Relaxed surfaces of AuSbTe (P212121)

Miller indices refer to the conventional cell with roughly a = 6.4 Å, b = 6.5 Å, c = 7.9 Å. A slab's termination, or an adsorbate's site, needn't be the most stable one. Unless it was free, the lattice is the bulk crystal's, which may come from another functional.

A (001) slab (8 Au, 8 Sb and 8 Te atoms), relaxed in r2SCAN+rVV10:
24
Lattice="6.2887 0 0 0 6.501 0 0 0 28.5993" pbc="T T F"
Sb 0.705 0.817 7.137
Te 2.408 4.038 7.198
Au 6.274 3.185 8.111
Au 3.045 0.005 8.206
Te 5.566 5.7 8.931
Sb 3.852 2.429 8.991
Sb 2.406 5.703 11.267
Te 0.699 2.467 11.359
Au 3.205 3.288 12.063
Au 0.041 6.476 12.29
Te 3.847 0.817 13.062
Sb 5.537 4.081 13.146
Sb 0.752 0.83 15.453
Te 2.441 4.067 15.537
Au 6.248 3.226 16.31
Au 3.083 0.038 16.537
Te 5.59 5.717 17.24
Sb 3.883 2.453 17.332
Sb 2.437 5.679 19.608
Te 0.723 2.449 19.669
Au 3.243 3.256 20.393
Au 0.015 6.436 20.489
Te 3.881 0.788 21.401
Sb 5.584 4.068 21.462
